Relaxed crystal structures

Ca3Pt3CuAs4 (Pmmm), relaxed in r2SCAN:
{"group": "Pmmm", "cell": {"a": 4.053, "b": 4.232, "c": 12.609}, "sites": [["Ca", "1a", 0, 0, 0], ["Ca", "2r", 0, 0.5, 0.2945], ["Pt", "1h", 0.5, 0.5, 0.5], ["Pt", "2s", 0.5, 0, 0.1889], ["Cu", "1c", 0, 0, 0.5], ["As", "2s", 0.5, 0, 0.3814], ["As", "2t", 0.5, 0.5, 0.0995]]}

Rb2PtAs2 (Cmcm), relaxed in r2SCAN:
{"group": "Cmcm", "cell": {"a": 13.397, "b": 7.137, "c": 6.918}, "sites": [["Rb", "8g", 0.1466, 0.6879, 0.25], ["Pt", "4a", 0, 0, 0], ["As", "8g", 0.0903, 0.1889, 0.25]]}

Cs2PtAs2 (Cmcm), relaxed in r2SCAN:
{"group": "Cmcm", "cell": {"a": 11.179, "b": 8.475, "c": 6.967}, "sites": [["Cs", "8g", 0.1977, 0.4308, 0.25], ["Pt", "4c", 0, 0.0451, 0.25], ["As", "8f", 0, 0.7979, 0.0527]]}

Cs2PtAs4 (P42/mmc), relaxed in r2SCAN:
{"group": "P4_2/mmc", "cell": {"a": 6.705, "c": 10.813}, "sites": [["Cs", "2d", 0, 0.5, 0.5], ["Cs", "2f", 0.5, 0.5, 0.25], ["Pt", "2a", 0, 0, 0], ["As", "8o", 0, 0.223, 0.1814]]}

Cs2PtAs2 (P21/c), relaxed in r2SCAN:
{"group": "P2_1/c", "cell": {"a": 8.679, "b": 6.056, "c": 6.29, "beta": 93.59}, "sites": [["Cs", "4e", 0.3181, 0.5735, 0.7472], ["Pt", "2a", 0, 0, 0], ["As", "4e", 0.0728, 0.1183, 0.6351]]}
